Relaxed surfaces of ZnMo2O4 (Fd-3m)

Miller indices refer to the conventional cell with roughly a = 8.8 Å. A slab's termination, or an adsorbate's site, needn't be the most stable one. Unless it was free, the lattice is the bulk crystal's, which may come from another functional.

A (311) slab (32 Mo, 64 O and 16 Zn atoms, net moment 2 μB), relaxed in r2SCAN+U with the first 44 atoms held:
112
Lattice="10.7813 0 0 -3.7228 11.8501 0 0 0 25.1269" pbc="T T F"
Mo 5.466 1.522 10.625
Mo 0.118 1.573 10.593
Mo 4.557 4.529 10.64
Mo 3.605 7.447 10.625
Mo -1.744 7.499 10.593
Mo 2.695 10.454 10.64
Zn 8.159 3.97 10.938
Zn 6.297 9.895 10.938
O 7.258 0.494 11.185
O 6.278 3.411 11.245
O 5.396 6.419 11.185
O 4.417 9.336 11.245
O 1.834 0.512 11.306
O 1.006 3.371 11.338
O -0.027 6.437 11.306
O -0.855 9.296 11.338
Mo 2.792 2.331 11.894
Mo 0.931 8.256 11.894
O 10.087 1.259 12.557
O 4.578 1.36 12.563
O 3.717 4.148 12.57
O 9.141 4.247 12.641
O 8.226 7.185 12.557
O 2.717 7.285 12.563
O 1.856 10.073 12.57
O 7.28 10.172 12.641
Zn 8.207 0.731 12.913
Zn 6.346 6.656 12.913
Mo 5.508 3.179 13.227
Mo 3.647 9.104 13.227
Mo 1.028 0.21 13.274
Mo 0.076 3.128 13.258
Mo -0.834 6.135 13.274
Mo -1.786 9.053 13.258
Zn 2.768 5.576 13.572
Zn 0.907 11.501 13.572
O 1.867 2.1 13.819
O 0.006 8.025 13.819
O 7.225 2.118 13.94
O 0.888 5.017 13.878
O 5.363 8.043 13.94
O -0.974 10.942 13.878
O 6.397 4.976 13.971
O 4.536 10.901 13.971
O 9.347 1.034 7.539
O 8.294 3.957 7.453
O 7.478 6.942 7.534
O 6.449 9.874 7.487
Mo 5.155 0.339 7.799
Zn 6.56 3.555 8.041
Mo -0.781 2.938 8.088
Mo -1.668 5.754 8.075
Mo 3.223 6.123 8.051
Mo -2.636 8.859 8.112
Zn 4.722 9.525 8.089
Mo -3.514 11.698 8.094
Zn 2.965 1.83 8.282
Zn 1.086 7.664 8.393
O 0.148 4.785 8.5
O -1.746 10.683 8.544
O 0.998 1.801 8.649
O 5.283 4.841 8.628
O 4.489 7.619 8.627
O -0.849 7.704 8.641
O 3.423 10.773 8.626
O 6.393 1.727 8.689
Mo 8.183 0.691 9.219
Mo 6.323 6.607 9.215
O 9.115 2.542 9.914
O 2.791 5.563 9.931
O 8.131 5.676 9.9
O 7.24 8.444 9.921
O 6.269 11.596 9.908
O 1.9 8.558 10.047
O 0.974 11.503 10.04
O 3.756 2.661 10.051
Zn 0.871 4.998 10.276
Zn -0.879 10.966 10.258
Mo 8.161 3.95 14.541
Mo 6.299 9.85 14.537
O 4.782 2.921 15.202
O -0.801 2.98 15.206
O -1.656 5.758 15.21
O -2.66 8.897 15.217
O 2.906 8.898 15.198
O -3.515 11.669 15.225
O 3.647 5.849 15.325
O 1.845 11.791 15.289
Zn 2.791 2.333 15.634
Zn 0.912 8.307 15.637
Zn 9.799 1.186 15.766
Mo 0.256 4.824 15.849
Zn 7.896 7.084 15.768
Mo -1.629 10.731 15.827
Mo 6.394 1.839 15.957
Mo 5.399 4.76 16.04
Mo 4.49 7.735 16.019
Mo 3.584 10.687 15.987
O 8.028 0.699 16.239
O 7.152 3.699 16.341
O 6.152 6.62 16.275
O 5.29 9.629 16.339
O 2.995 0.584 16.509
O 1.821 3.724 16.52
O 0.936 6.612 16.516
O 0.073 9.847 16.514
Mo 2.67 5.565 17.097
Mo 1.016 11.564 17.109
O 5.517 1.448 17.594
O 4.454 4.578 17.586
O 3.606 7.381 17.571
O 2.62 10.536 17.607

A (111) slab (24 Mo, 48 O and 12 Zn atoms, net moment 1 μB), relaxed in r2SCAN+U with the first 32 atoms held:
84
Lattice="6.1684 0 0 0 10.7813 0 0 0 29.1248" pbc="T T F"
Zn 0 1.982 11.717
Zn 3.084 7.373 11.717
Mo 3.048 0.194 12.349
Mo 6.132 5.584 12.349
Zn 3.084 3.795 12.981
Zn 0 9.186 12.981
O 3.113 1.915 13.618
O 1.486 4.778 13.631
O 0.029 7.306 13.618
O 4.57 10.168 13.631
O 6.139 2.034 13.701
O 4.682 4.745 13.679
O 3.055 7.424 13.701
O 1.598 10.135 13.679
Mo 1.542 1.145 14.848
Mo 4.626 6.536 14.848
Mo 4.626 1.103 14.909
Mo 0.037 3.82 14.879
Mo 1.542 6.494 14.909
Mo 3.121 9.21 14.879
O 3.055 0.215 16.056
O 0.029 0.333 16.139
O 1.486 2.861 16.126
O 4.682 2.895 16.078
O 6.139 5.605 16.056
O 3.113 5.724 16.139
O 1.598 8.285 16.078
O 4.57 8.252 16.126
Zn 3.084 3.844 16.776
Zn 0 9.234 16.776
Mo 6.132 2.055 17.408
Mo 3.048 7.446 17.408
Mo 2.917 3.579 7.078
Mo 6.003 8.98 7.083
Zn 0.034 1.899 8.38
Zn 3.119 7.288 8.382
O 0.033 0.018 8.487
O 4.594 2.869 8.545
O 3.118 5.408 8.488
O 1.511 8.261 8.545
O 1.675 2.888 8.561
O 4.759 8.28 8.559
O 3.059 0.149 8.76
O 6.143 5.54 8.759
Mo 3.152 1.921 9.835
Mo 4.61 4.603 9.804
Mo 1.57 4.675 9.792
Mo 0.068 7.311 9.834
Mo 1.526 9.994 9.805
Mo 4.653 10.065 9.792
O 1.58 1.015 11.001
O 3.062 3.718 11.011
O 4.665 6.406 11.001
O 6.146 9.109 11.011
O 4.591 0.979 11.079
O 0.027 3.863 11.058
O 1.507 6.371 11.079
O 3.111 9.253 11.058
Zn 3.086 0.249 18.029
Zn 6.149 5.616 18.023
O 4.657 1.216 18.692
O 1.518 1.312 18.68
O 0.05 3.753 18.712
O 1.618 6.51 18.696
O 4.564 6.656 18.706
O 3.154 9.139 18.698
O 6.153 9.245 18.734
O 3.033 3.981 18.755
Mo 0.049 0.281 19.905
Mo 4.572 2.979 19.906
Mo 1.518 8.356 19.904
Mo 1.584 2.954 20.001
Mo 3.099 5.698 19.959
Mo 4.678 8.364 19.993
O 6.146 2.096 20.921
O 4.684 10.047 20.925
O 3.006 2.081 21.007
O 1.583 4.677 20.954
O 4.489 4.792 20.988
O 3.089 7.388 20.953
O 6.1 7.46 20.979
O 1.505 10.084 21.007
Zn 6.155 5.607 21.239
Zn 3.084 0.221 21.267

A (211) slab (24 Mo, 48 O and 12 Zn atoms, net moment 2 μB), relaxed in r2SCAN+U with the first 42 atoms held:
84
Lattice="6.1684 0 0 0 15.1784 0 0 0 26.243" pbc="T T F"
O 3.055 13.963 10.818
Mo 0.037 2.576 10.91
O 0.029 6.282 10.883
Zn 0 8.267 10.91
Mo 3.048 10.165 10.91
Zn 0 12.062 10.91
O 0.029 14.047 10.936
O 3.055 6.367 11.001
O 4.682 1.304 11.732
O 1.486 1.256 11.766
Mo 1.542 5.087 11.829
Mo 4.626 5.147 11.787
O 4.57 8.977 11.85
O 1.598 8.93 11.884
O 6.139 3.867 12.615
Mo 6.132 0.069 12.706
Zn 3.084 1.966 12.706
O 3.113 3.951 12.732
Mo 3.121 7.658 12.706
O 3.113 11.365 12.68
Zn 3.084 13.35 12.706
O 6.139 11.449 12.798
O 1.598 6.386 13.529
O 4.57 6.339 13.563
Mo 1.542 10.229 13.583
Mo 4.626 10.169 13.626
O 1.486 14.059 13.647
O 4.682 14.012 13.68
O 3.055 8.949 14.412
O 0.029 1.269 14.477
Zn 0 3.254 14.503
Mo 3.048 5.151 14.503
Zn 0 7.048 14.503
O 0.029 9.033 14.529
Mo 0.037 12.74 14.503
O 3.055 1.353 14.594
O 4.682 11.468 15.326
Mo 1.542 0.073 15.423
Mo 4.626 0.133 15.38
O 4.57 3.963 15.443
O 1.486 11.421 15.359
O 1.598 3.916 15.477
O 0.091 11.157 7.359
O 3.112 11.131 7.643
Zn 0.033 12.966 7.852
Mo 1.504 9.997 8.319
Mo 4.782 10.033 8.264
O 4.642 13.82 8.391
O 1.585 13.891 8.529
O 0.04 8.609 8.991
Mo 5.774 5.449 9.109
Mo 3.146 12.603 9.115
Zn 3.679 7.044 9.201
O 3.163 8.895 9.19
O 0.011 1.233 9.345
O 3 1.23 9.295
Zn 3.014 3.062 9.589
Mo 1.564 0.027 9.933
O 4.625 11.23 9.947
O 1.544 11.301 9.929
O 4.73 3.912 9.993
O 1.426 3.984 10.009
Mo 4.605 15.167 9.971
Zn 3.082 12.268 15.865
O 6.133 14.071 16.103
Mo 3.136 2.689 16.301
O 3.006 6.277 16.281
Mo 6.138 10.104 16.301
O 6.135 6.474 16.41
Zn 3.019 8.334 16.42
O 3.108 14.094 16.424
O 1.651 1.315 17.187
O 4.604 1.33 17.157
O 1.354 8.974 17.205
O 4.733 8.95 17.199
Mo 4.591 5.164 17.276
Mo 1.51 5.259 17.364
Zn 0.012 2.242 17.584
O 3.002 3.958 17.929
O 0.074 4.03 17.971
Mo 6.072 7.644 18.082
Mo 2.924 0.061 18.167
O 1.5 6.577 18.684
O 4.784 6.536 18.775

A (311) slab (32 Mo, 64 O and 16 Zn atoms), relaxed in r2SCAN+U with the first 46 atoms held:
112
Lattice="10.7813 0 0 -3.7228 11.8501 0 0 0 24.4512" pbc="T T F"
Zn 6.346 3.445 10.28
Zn 4.484 9.37 10.28
Mo -0.834 2.924 10.64
Mo -1.786 5.842 10.625
Mo 3.647 5.893 10.593
Mo -2.695 8.849 10.64
Mo -3.647 11.767 10.625
Mo 1.786 11.818 10.593
Zn 2.768 2.365 10.938
Zn 0.907 8.29 10.938
O 0.888 1.806 11.245
O 0.006 4.814 11.185
O -0.974 7.731 11.245
O -1.856 10.739 11.185
O 6.397 1.765 11.338
O 5.363 4.832 11.306
O 4.536 7.69 11.338
O 3.502 10.757 11.306
Mo 8.183 0.726 11.894
Mo 6.321 6.651 11.894
O 9.108 2.543 12.57
O 3.75 2.642 12.641
O 2.835 5.579 12.557
O 8.107 5.68 12.563
O 7.246 8.468 12.57
O 1.889 8.567 12.641
O 0.974 11.504 12.557
O 6.246 11.605 12.563
Zn 0.955 5.05 12.913
Zn -0.907 10.975 12.913
Mo 0.118 1.573 13.227
Mo -1.744 7.499 13.227
Mo 5.466 1.522 13.258
Mo 4.557 4.529 13.274
Mo 3.605 7.447 13.258
Mo 2.695 10.454 13.274
Zn 8.159 3.97 13.572
Zn 6.297 9.895 13.572
O 7.258 0.494 13.819
O 5.396 6.419 13.819
O 1.834 0.512 13.94
O 6.278 3.411 13.878
O -0.027 6.437 13.94
O 4.417 9.336 13.878
O 1.006 3.371 13.971
O -0.855 9.296 13.971
O 8.298 2.483 7.337
O 6.437 8.408 7.337
O 7.442 5.328 7.37
O 5.581 11.253 7.37
O 2.82 2.357 7.547
O 2.051 5.368 7.528
O 0.959 8.282 7.547
O 0.19 11.293 7.528
Mo 8.645 4.13 7.922
Mo 6.784 10.056 7.922
Mo 4.561 1.356 8.108
Zn 1.107 1.849 8.103
Mo 3.681 4.171 8.102
Mo 2.7 7.281 8.108
Zn -0.754 7.774 8.103
Mo 1.82 10.096 8.102
Zn 8.195 0.756 8.283
Zn 6.334 6.681 8.283
O 6.356 0.21 8.62
O 5.424 3.172 8.621
O -0.145 3.255 8.617
O 4.495 6.135 8.62
O 3.563 9.097 8.621
O -2.007 9.18 8.617
O -0.937 5.903 8.654
O -2.799 11.828 8.654
Mo 0.925 5.012 9.22
Mo -0.937 10.937 9.22
O 3.705 0.912 9.934
O 8.225 3.976 9.869
O 2.724 4.077 9.93
O 1.843 6.837 9.934
O 6.363 9.901 9.869
O 0.863 10.002 9.93
O 9.16 1.045 10.011
O 7.298 6.97 10.011
Mo 2.815 2.339 14.564
Mo 0.954 8.264 14.564
O 10.145 1.279 15.17
O 4.625 1.373 15.212
O 3.778 4.146 15.222
O 9.239 4.291 15.164
O 8.284 7.204 15.17
O 2.763 7.298 15.212
O 1.917 10.071 15.222
O 7.377 10.216 15.164
Zn 8.254 0.73 15.612
Zn 6.393 6.655 15.612
Zn 2.559 5.489 15.827
Zn 0.697 11.414 15.827
Mo 1.113 0.236 15.917
Mo 0.131 3.157 15.926
Mo 5.691 3.221 15.857
Mo -0.749 6.161 15.917
Mo -1.731 9.083 15.926
Mo 3.829 9.146 15.857
O 1.842 2.101 16.393
O -0.019 8.026 16.393
O 7.356 2.222 16.482
O 6.487 4.947 16.523
O 0.882 5.023 16.46
O 5.495 8.147 16.482
O -0.98 10.948 16.46
O 4.626 10.872 16.523
Mo 8.365 3.981 16.945
Mo 6.504 9.906 16.945

A (310) slab (32 Mo, 64 O and 16 Zn atoms), relaxed in r2SCAN+U:
112
Lattice="8.8423 0 0 0 13.793 0 0 0 26.9193" pbc="T T F"
O 6.505 1.497 7.52
O 8.737 3.405 7.92
Mo 6.915 3.412 8.095
O 4.735 3.563 8.083
O 6.655 5.321 8.621
Mo 4.455 11.882 8.631
Mo 4.572 5.49 8.714
O 6.335 12.421 8.748
O 2.487 5.7 8.778
Zn 5.105 9.359 8.855
Zn 3.725 2.303 9.012
Mo 6.576 0.67 9.185
O 4.402 7.615 9.324
O 4.507 0.57 9.4
O 8.556 0.73 9.429
O 0.13 7.64 9.36
Mo 2.198 7.651 9.401
Mo 8.83 2.764 9.918
Zn 7.808 6.202 9.916
O 2.135 9.715 9.925
O 6.664 2.679 9.99
Mo 0.086 9.549 10.05
O 2.154 2.744 10.064
O 6.754 9.687 10.064
Zn 0.752 13.34 10.424
Mo 2.219 4.829 10.632
O 0.103 4.749 10.747
O 4.375 4.929 10.697
O 4.419 11.722 10.656
Mo 6.609 11.709 10.743
O 8.74 11.658 10.718
O 2.32 6.886 11.32
Mo 4.462 6.96 11.346
O 6.547 13.755 11.32
O 2.273 0.051 11.446
Zn 5.533 3.471 11.409
O 6.59 6.887 11.435
Zn 3.22 10.284 11.415
Mo 4.432 13.742 11.409
O 0.08 2.088 12.003
Mo 6.633 8.937 12.029
O 4.355 1.998 12.064
Mo 2.213 2.106 12.112
O 4.497 8.945 12.129
O 8.778 9.051 12.053
O 2.143 4.135 12.716
Zn 1.113 7.578 12.75
Zn 7.712 0.696 12.765
Mo 0.014 4.091 12.768
O 6.715 4.176 12.807
O 6.701 10.969 12.753
Mo 8.83 11.071 12.776
O 2.122 11.052 12.855
O 8.784 6.143 13.435
O 4.5 6.237 13.401
Mo 6.649 6.217 13.453
O 0.079 13.073 13.518
Mo 2.228 13.093 13.466
O 4.363 13.167 13.484
O 2.294 1.342 14.112
Mo 4.409 8.239 14.143
O 6.543 8.258 14.065
Mo 4.435 1.426 14.151
O 6.565 1.382 14.203
Zn 3.291 4.821 14.154
O 2.28 8.341 14.166
Zn 5.534 11.732 14.169
Mo 6.634 3.411 14.807
O 0.076 10.365 14.791
O 4.501 3.429 14.917
O 8.776 3.519 14.856
O 4.357 10.259 14.867
Mo 2.211 10.373 14.89
Zn 1.111 2.046 15.51
O 6.694 5.466 15.473
Mo 0.011 5.568 15.51
Zn 7.641 9.026 15.504
O 2.169 12.423 15.484
O 2.126 5.555 15.599
Mo 0.041 12.35 15.573
O 6.741 12.424 15.599
O 8.796 0.589 16.223
O 4.525 0.768 16.172
Mo 2.188 7.601 16.176
O 4.319 7.653 16.201
Mo 6.641 0.688 16.287
O 8.84 7.588 16.263
Zn 5.173 5.97 16.495
O 2.242 2.838 16.929
O 6.575 2.773 16.855
O 2.333 9.623 16.855
Mo 4.508 9.761 16.87
Mo 4.409 2.754 17.001
O 6.556 9.595 16.994
Zn 3.386 13.108 17.003
O 4.135 4.787 17.49
O 0.086 4.948 17.519
Mo 6.619 11.66 17.518
O 4.551 11.67 17.559
O 8.823 11.696 17.595
Mo 2.155 4.848 17.735
Zn 8.146 3.214 17.908
Zn 0.684 9.951 18.064
O 6.908 13.61 18.141
Mo 0.151 0.028 18.205
O 1.914 6.889 18.171
O 2.233 0.196 18.298
Mo 0.034 7.429 18.288
O 0.314 1.954 18.836
Mo 2.494 2.106 18.824
O 4.316 2.112 18.999
O 2.084 4.02 19.399

A (221) slab (32 Mo, 64 O and 16 Zn atoms, net moment 2 μB), relaxed in r2SCAN+U with the first 48 atoms held:
112
Lattice="6.1684 0 0 0 18.7295 0 0 0 27.6263" pbc="T T F"
Mo 4.626 4.75 11.594
O 3.055 9.371 11.552
O 0.029 9.507 11.6
O 6.139 0.106 11.706
Mo 1.542 4.726 11.664
O 3.113 18.698 11.658
Zn 0 15.146 11.993
O 1.598 6.767 12.306
Mo 0.037 2.143 12.357
O 4.57 6.748 12.361
Mo 6.132 11.508 12.357
O 1.598 16.249 12.408
O 4.57 16.268 12.354
Zn 0 7.869 12.721
O 6.139 4.18 13.008
O 3.113 4.317 13.056
O 0.029 13.508 13.114
Mo 1.542 18.289 13.05
Mo 4.626 18.265 13.12
O 3.055 13.645 13.162
Zn 3.084 9.956 13.449
O 1.486 1.557 13.817
O 4.682 1.576 13.762
Mo 3.048 6.317 13.813
O 1.486 11.078 13.81
Mo 3.121 15.682 13.813
O 4.682 11.059 13.864
Zn 3.084 2.679 14.177
Mo 4.626 13.099 14.507
O 3.055 17.72 14.464
O 0.029 17.856 14.512
O 3.113 8.318 14.57
O 6.139 8.455 14.618
Mo 1.542 13.075 14.576
Zn 0 4.766 14.905
O 1.598 15.116 15.218
Mo 6.132 1.127 15.269
O 1.598 5.868 15.32
O 4.57 5.887 15.266
Mo 0.037 10.492 15.269
O 4.57 15.097 15.273
Zn 0 16.218 15.633
O 6.139 12.529 15.92
O 0.029 3.128 16.026
Mo 1.542 7.909 15.963
Mo 4.626 7.885 16.032
O 3.113 12.666 15.968
O 3.055 3.264 16.074
O 6.153 15.799 7.482
O 3.093 16.089 7.554
Mo 2.869 8.491 7.912
Zn 3.105 12.282 8.197
O 1.562 13.321 8.212
O 4.672 13.303 8.207
Mo 3.423 18.079 8.157
Mo 4.688 15.225 8.601
Mo 1.472 15.285 8.622
O 3.113 10.414 8.67
O 6.138 10.57 8.942
Mo 6.033 2.364 9.4
O 1.626 7.927 9.427
O 4.615 7.934 9.435
Mo 0.028 12.599 9.473
O 1.51 17.095 9.531
O 4.591 17.08 9.529
Zn 6.165 6.872 9.621
Zn 6.157 18.341 9.745
O 3.078 14.779 10.046
O 6.167 14.65 10.056
O 0.029 5.128 10.219
Mo 4.625 9.938 10.198
Mo 1.55 9.986 10.154
O 3.048 5.343 10.357
Zn 3.096 1.618 10.642
O 1.475 2.681 10.824
O 4.711 2.702 10.918
Mo 3.147 7.326 10.903
O 1.501 11.954 10.926
O 4.645 11.983 10.877
Mo 3.034 16.694 10.921
Zn 3.072 13.156 11.238
Zn 3.07 18.277 16.372
Zn 3.07 10.9 16.629
O 1.489 0.726 16.692
O 4.641 0.661 16.718
O 1.48 9.934 16.734
Mo 3.135 5.286 16.753
O 4.737 9.953 16.781
Mo 3.047 14.709 16.776
O 3.049 7.349 17.25
Mo 4.59 2.721 17.448
Mo 1.573 2.683 17.516
O 0.045 7.463 17.492
Zn 6.07 13.665 17.463
O 3.156 16.646 17.536
O 6.131 16.622 17.623
O 1.61 4.584 18
Zn 0.035 5.571 18.044
Mo 6.162 0.03 18.115
O 4.594 4.719 18.096
O 1.517 14.301 18.115
O 4.508 14.341 18.205
Mo 5.913 9.275 18.36
O 6.165 2.035 18.632
O 2.999 2.074 18.714
Mo 1.686 16.132 18.955
Mo 4.829 16.091 19.185
Zn 3.097 0.321 19.359
O 4.679 18.03 19.414
O 1.498 18.05 19.365
O 3.157 15.825 20.092
O 6.152 15.608 20.213

A (310) slab (32 Mo, 64 O and 16 Zn atoms, net moment 4 μB), relaxed in r2SCAN+U:
112
Lattice="8.8423 0 0 0 13.793 0 0 0 25.7165" pbc="T T F"
O 3.758 1.698 7.237
O 0.121 2.086 7.499
Mo 2.105 2.377 7.675
O 2.07 4.213 8.043
O 6.599 11.072 7.957
Mo 8.727 4.162 8.093
O 6.702 4.275 8.13
O 1.503 10.999 8.202
Zn 0.352 8.069 8.309
Mo 8.295 10.576 8.254
Zn 7.929 0.808 8.464
O 8.608 6.202 8.696
Mo 2.013 12.888 8.748
O 4.361 6.282 8.789
Mo 6.407 6.257 8.823
O 8.696 12.916 8.839
O 4.037 13.079 8.76
O 2.047 1.24 9.339
Mo 4.212 1.269 9.265
Zn 5.316 11.753 9.299
O 6.364 1.345 9.439
Zn 3.257 4.896 9.486
Mo 4.283 8.215 9.469
O 6.335 8.225 9.486
O 2.092 8.342 9.463
Mo 6.441 3.413 10.02
O 8.627 3.505 10.035
O 4.326 3.322 10.114
Mo 1.991 10.35 10.141
O 4.136 10.303 10.056
O 8.691 10.311 10.241
O 6.544 5.453 10.718
Mo 8.684 5.544 10.744
Zn 0.929 2.031 10.822
O 1.892 12.436 10.765
O 6.481 12.464 10.821
O 1.962 5.512 10.871
Zn 7.47 8.859 10.896
Mo 8.606 12.356 10.87
O 4.29 0.72 11.386
Mo 2.02 7.573 11.437
O 8.554 0.629 11.474
Mo 6.408 0.704 11.499
O 4.165 7.685 11.46
O 8.734 7.498 11.562
O 6.369 2.751 12.092
Zn 5.35 6.213 12.147
Mo 4.232 9.735 12.122
Mo 4.236 2.707 12.151
O 2.089 2.777 12.2
O 2.109 9.603 12.157
Zn 3.129 13.124 12.175
O 6.356 9.691 12.266
O 4.16 4.766 12.775
O 8.723 4.84 12.777
Mo 6.443 11.735 12.826
Mo 2.022 4.817 12.89
O 4.301 11.711 12.939
O 8.581 11.786 12.941
Zn 7.55 3.428 13.542
O 1.935 6.86 13.45
O 6.51 13.774 13.517
O 1.948 0.008 13.624
Mo 8.657 0.052 13.565
Mo 8.653 6.816 13.595
O 6.53 6.948 13.559
Zn 0.929 10.339 13.57
Mo 1.987 2.055 14.218
O 4.133 2.13 14.243
O 4.313 9.054 14.155
O 8.711 2.039 14.33
O 8.586 8.867 14.256
Mo 6.441 8.978 14.279
Mo 4.185 4.195 14.846
Zn 3.049 7.693 14.821
O 6.383 11.04 14.846
Zn 5.351 0.727 14.895
O 2.059 4.088 14.895
O 6.313 4.116 14.952
Mo 4.263 11.007 14.973
O 2.123 11.099 14.999
O 4.27 6.24 15.475
Mo 6.412 6.202 15.575
O 8.747 13.23 15.602
O 8.557 6.249 15.66
O 4.205 13.047 15.681
Mo 2.02 13.138 15.697
O 1.914 8.326 16.231
Mo 8.705 8.337 16.248
Zn 7.678 11.655 16.231
O 1.943 1.414 16.277
O 6.513 8.209 16.253
O 6.468 1.518 16.378
Zn 0.895 4.799 16.418
Mo 8.633 1.489 16.451
O 4.275 3.635 16.878
Mo 1.986 10.294 16.894
O 8.783 10.269 16.928
O 8.458 3.472 16.956
Mo 6.434 3.664 16.968
O 4.187 10.35 17.021
Zn 3.508 1.951 17.252
Zn 4.773 8.483 17.407
O 5.924 5.553 17.514
Mo 3.874 5.976 17.462
O 2.281 12.276 17.587
Mo 4.305 12.389 17.623
O 6.491 12.338 17.674
O 2.178 5.479 17.76
Mo 6.526 0.381 18.041
O 4.543 0.673 18.217
O 8.179 1.06 18.479

A (110) slab (32 Mo, 64 O and 16 Zn atoms, net moment 4 μB), relaxed in r2SCAN+U with the first 44 atoms held:
112
Lattice="8.8423 0 0 0 12.3368 0 0 0 26.9168" pbc="T T F"
O 4.349 1.486 11.943
O 0.072 1.598 11.943
Mo 2.211 4.626 11.936
O 4.349 7.654 11.943
O 0.072 7.767 11.943
Mo 2.211 10.795 11.936
Zn 7.737 0 11.972
Mo 2.211 1.542 12.009
Zn 5.526 3.084 11.972
O 0.072 4.57 12.001
O 4.349 4.682 12.001
Zn 7.737 6.168 11.972
Mo 2.211 7.711 12.009
Zn 5.526 9.253 11.972
O 0.072 10.739 12.001
O 4.349 10.851 12.001
Mo 4.421 0.037 13.515
Mo 0 3.048 13.515
O 2.138 3.113 13.458
O 2.283 6.139 13.458
Mo 4.421 6.205 13.515
Mo 0 9.216 13.515
O 2.138 9.282 13.458
O 2.283 12.308 13.458
O 6.704 3.113 13.571
O 6.559 6.139 13.571
O 6.704 9.282 13.571
O 6.559 12.308 13.571
Mo 6.632 1.542 15.02
O 8.77 4.57 15.028
O 4.493 4.682 15.028
Mo 6.632 7.711 15.02
O 8.77 10.739 15.028
O 4.493 10.851 15.028
Zn 1.105 0 15.057
O 4.493 1.486 15.086
O 8.77 1.598 15.086
Zn 3.316 3.084 15.057
Mo 6.632 4.626 15.093
Zn 1.105 6.168 15.057
O 4.493 7.654 15.086
O 8.77 7.767 15.086
Zn 3.316 9.253 15.057
Mo 6.632 10.795 15.093
Mo 0.111 2.262 7.132
Mo 4.31 6.99 7.132
O 2.056 0.732 7.317
O 2.365 8.521 7.317
O 7.032 3.019 7.376
O 6.231 6.234 7.376
O 7.191 9.277 7.462
O 6.072 12.313 7.462
Mo 3.957 0.08 7.557
Mo 0.464 9.173 7.557
Mo 6.632 4.626 8.721
Mo 6.592 1.522 8.797
Mo 6.671 7.73 8.797
O 0.016 10.773 8.824
O 4.405 10.816 8.824
Mo 6.632 10.795 8.798
Zn 1.143 0.052 8.919
O 4.448 1.478 8.945
O 8.782 4.578 8.871
O 4.481 4.675 8.871
O 8.815 7.775 8.945
Zn 3.278 9.201 8.919
O 8.707 1.549 9.016
O 4.557 7.703 9.016
Zn 3.559 3.141 9.278
Zn 0.862 6.111 9.278
O 6.691 3.087 10.312
O 6.572 6.166 10.312
Mo 8.795 3.139 10.409
Mo 4.468 6.114 10.409
O 6.747 9.26 10.358
Mo 8.833 9.323 10.448
Mo 4.43 12.267 10.448
O 6.516 12.329 10.358
O 2.288 0.024 10.509
O 2.116 3.047 10.502
O 2.305 6.205 10.502
O 2.133 9.229 10.509
O 6.544 0.042 16.538
O 6.696 3.054 16.547
O 6.568 6.199 16.547
O 6.719 9.211 16.538
Mo 0.021 3.106 16.613
Mo 4.401 6.147 16.613
O 2.248 0.128 16.695
O 2.145 3.042 16.735
O 2.276 6.211 16.735
O 2.173 9.125 16.695
Mo 0.054 9.308 16.659
Mo 4.368 12.281 16.659
Zn 5.138 2.992 17.645
Zn 8.126 6.26 17.645
Zn 8.072 0.026 17.698
Zn 5.191 9.227 17.698
O 0.233 1.594 18.026
O 4.16 4.577 17.96
O 0.261 4.676 17.96
O 4.188 7.659 18.026
O 4.189 1.445 18.104
O 0.232 7.807 18.104
O 0.101 10.785 18.103
Mo 2.211 10.795 18.064
O 4.32 10.805 18.103
Mo 2.208 1.672 18.282
Mo 2.211 4.626 18.313
Mo 2.213 7.581 18.282
O 2.26 3.037 19.548
O 2.162 6.216 19.548

A (210) slab (24 Mo, 48 O and 12 Zn atoms, net moment 4 μB), relaxed in r2SCAN+U with the first 29 atoms held:
84
Lattice="8.7235 0 0 4.3617 9.8596 0 0 0 27.2206" pbc="T T F"
Zn 5.452 7.474 11.667
O 4.302 1.014 12.107
Mo 2.155 1.082 12.133
O 6.603 5.927 12.142
O 10.885 6.092 12.134
O 8.743 1.109 12.242
Mo 8.749 5.989 12.18
Zn 3.271 4.527 12.645
O 8.743 7.945 13.048
O 6.603 3.126 13.149
Mo 8.749 3.065 13.111
O 2.162 2.962 13.156
O 4.302 8.039 13.183
Mo 10.878 7.971 13.158
Zn 5.452 1.579 13.623
O 6.603 0.033 14.097
Mo 8.749 0.094 14.135
O 2.162 0.197 14.09
Mo 6.517 5.047 14.089
O 8.663 4.979 14.063
O 4.381 5.074 14.198
Zn 7.633 8.492 14.601
O 8.743 2.05 15.004
Mo 2.155 2.077 15.113
O 4.302 2.145 15.139
O 6.523 6.927 15.112
Mo 4.388 7.03 15.067
O 10.965 7.091 15.105
Zn 9.814 5.544 15.579
Mo 10.9 6.281 7.015
O 4.111 6.139 7.362
Zn 5.834 0.028 7.874
Mo 6.335 2.659 7.865
O 10.869 7.976 8.214
O 6.426 7.995 8.323
O 4.456 3.069 8.413
Mo 4.353 8.021 8.359
O 6.537 4.787 9.149
Mo 4.386 4.993 9.146
Zn 7.268 6.523 9.137
O 0.059 0.051 9.181
O 10.972 5.112 9.213
O 4.269 0.089 9.287
Mo 6.469 9.832 9.259
Zn 10.146 3.662 10.063
O 4.288 6.962 10.116
Mo 10.86 7.004 10.149
O 2.227 1.95 10.178
Mo 4.41 2.008 10.214
O 6.509 2.077 10.257
O 8.728 7.001 10.302
Zn 7.649 0.573 10.674
O 4.376 3.987 11.079
Mo 6.506 3.956 11.134
O 8.673 4.071 11.221
O 10.89 8.852 11.207
O 6.607 9.032 11.155
Mo 8.772 8.979 11.153
O 4.322 8.951 16.023
O 2.257 3.986 16.072
Mo 4.428 4.04 16.093
O 6.559 4.262 16.06
Mo 10.891 9.046 16.105
O 8.774 8.926 16.165
Zn 7.666 2.657 16.605
O 6.462 1.17 16.842
O 2.346 1.138 16.993
Mo 4.532 1.088 17.046
O 4.435 6.007 16.961
O 8.696 6.161 17.107
Zn 5.798 9.347 17.15
Mo 6.554 6.059 17.161
O 4.261 2.935 17.843
Mo 2.178 3.105 17.941
O 6.692 7.876 17.873
O 10.866 8.056 17.946
O 8.813 3.263 18.047
Zn 2.925 6.375 18.129
Mo 8.817 8.11 18.148
O 4.36 0.075 18.659
O 6.697 5.071 18.767
O 10.728 4.908 18.886
Mo 8.673 5.103 18.856
O 8.837 6.876 19.605
